Relaxed structures: Fm-3m NbC(100) on Fm-3m Th(100)

5 cells of NbC(100) on 4 of Th(100), with [031] along [011]; the film is strained by +0.4% and +0.4% in the plane and +0.1% along its normal. The learned potential PET-MAD placed the film on the substrate, for up to three pairs of terminations. DFT then relaxed up to 6 Å on each side of the interface, with the rest of the substrate held and the rest of the film rigid, and the same atoms of each slab alone.

The interface (30 C, 30 Nb and 20 Th atoms), relaxed in r2SCAN+rVV10:
80
Lattice="7.102 0 0 0 7.102 0 0 0 38.4" pbc="T T F"
Th 0.003 0.007 7.474
Th 3.554 0.007 7.474
Th 0.003 3.558 7.474
Th 3.554 3.558 7.474
Th 1.776 1.78 9.792
Th 5.327 1.78 9.792
Th 1.776 5.331 9.792
Th 5.327 5.331 9.792
Th 0 0 12.143
Th 3.551 0 12.143
Th 0 3.551 12.143
Th 3.551 3.551 12.143
Th 5.343 1.78 14.544
Th 1.796 1.789 14.582
Th 1.767 5.332 14.568
Th 5.309 5.336 14.579
Th 3.193 0.401 17.189
Th 0.381 3.161 17.19
Th 3.953 3.933 17.195
Th 6.719 6.734 17.189
C 5.34 1.782 19.525
C 2.515 0.36 19.69
C 1.064 3.205 19.688
C 3.918 4.607 19.691
C 6.763 6.059 19.69
Nb 0.386 1.082 19.929
Nb 3.192 2.48 19.929
Nb 6.041 3.929 19.929
Nb 1.788 5.335 19.887
Nb 4.642 6.737 19.928
Nb 2.508 0.356 22.032
C 0.372 1.078 22.03
C 3.207 2.487 22.03
Nb 1.072 3.209 22.032
C 6.045 3.916 22.03
Nb 3.914 4.615 22.032
C 1.79 5.333 21.992
Nb 6.767 6.051 22.032
C 4.636 6.75 22.03
Nb 5.341 1.782 22.05
Nb 0.368 1.073 24.242
Nb 3.21 2.493 24.242
Nb 6.051 3.912 24.241
Nb 1.791 5.333 24.235
Nb 4.63 6.753 24.242
C 2.501 0.362 24.258
C 5.341 1.782 24.25
C 1.079 3.203 24.258
C 3.92 4.622 24.258
C 6.762 6.045 24.258
Nb 2.501 0.362 26.479
C 0.37 1.072 26.479
Nb 5.341 1.783 26.479
C 3.211 2.493 26.479
Nb 1.08 3.203 26.479
C 6.052 3.913 26.479
Nb 3.921 4.623 26.479
C 1.79 5.334 26.479
Nb 6.762 6.044 26.479
C 4.631 6.754 26.479
C 2.502 0.362 28.728
Nb 0.371 1.073 28.673
C 5.342 1.783 28.728
Nb 3.211 2.494 28.673
C 1.081 3.203 28.728
Nb 6.052 3.914 28.673
C 3.922 4.624 28.728
Nb 1.791 5.334 28.673
C 6.763 6.044 28.728
Nb 4.632 6.755 28.673
Nb 2.502 0.366 30.79
Nb 5.343 1.786 30.79
Nb 1.082 3.207 30.79
Nb 3.923 4.627 30.79
Nb 6.764 6.047 30.79
C 0.373 1.073 31.005
C 3.214 2.493 31.005
C 6.055 3.914 31.005
C 1.793 5.334 31.005
C 4.634 6.754 31.005

The strained slab of Fm-3m NbC(100) alone (30 C and 30 Nb atoms), relaxed in r2SCAN+rVV10:
60
Lattice="7.102 0 0 0 7.102 0 0 0 25.6" pbc="T T F"
C 2.529 0.39 7.202
C 5.37 1.81 7.202
C 1.109 3.231 7.202
C 3.95 4.651 7.202
C 6.791 6.072 7.202
Nb 0.399 1.101 7.368
Nb 3.24 2.522 7.368
Nb 6.08 3.942 7.368
Nb 1.819 5.362 7.368
Nb 4.66 6.783 7.368
C 0.399 1.101 9.431
C 3.24 2.521 9.431
C 6.08 3.941 9.431
C 1.819 5.362 9.431
C 4.66 6.782 9.431
Nb 2.529 0.39 9.506
Nb 5.37 1.811 9.506
Nb 1.109 3.231 9.506
Nb 3.95 4.651 9.506
Nb 6.79 6.072 9.506
C 2.53 0.39 11.72
Nb 0.399 1.101 11.672
C 5.37 1.81 11.72
Nb 3.24 2.521 11.672
C 1.109 3.231 11.72
Nb 6.081 3.942 11.672
C 3.95 4.651 11.72
Nb 1.82 5.362 11.672
C 6.791 6.072 11.72
Nb 4.66 6.782 11.672
Nb 2.53 0.39 13.927
C 0.399 1.101 13.927
Nb 5.371 1.811 13.927
C 3.24 2.521 13.927
Nb 1.109 3.231 13.927
C 6.081 3.941 13.927
Nb 3.95 4.652 13.927
C 1.82 5.362 13.927
Nb 6.791 6.072 13.927
C 4.66 6.782 13.927
Nb 0.4 1.101 16.121
Nb 3.24 2.522 16.121
Nb 6.081 3.942 16.121
Nb 1.82 5.362 16.121
Nb 4.661 6.783 16.121
C 2.531 0.391 16.177
C 5.372 1.811 16.177
C 1.11 3.231 16.177
C 3.951 4.652 16.177
C 6.792 6.072 16.177
Nb 2.532 0.394 18.238
Nb 5.372 1.814 18.238
Nb 1.111 3.235 18.238
Nb 3.952 4.655 18.238
Nb 6.793 6.075 18.238
C 0.402 1.101 18.453
C 3.243 2.521 18.453
C 6.084 3.942 18.453
C 1.823 5.362 18.453
C 4.663 6.782 18.453
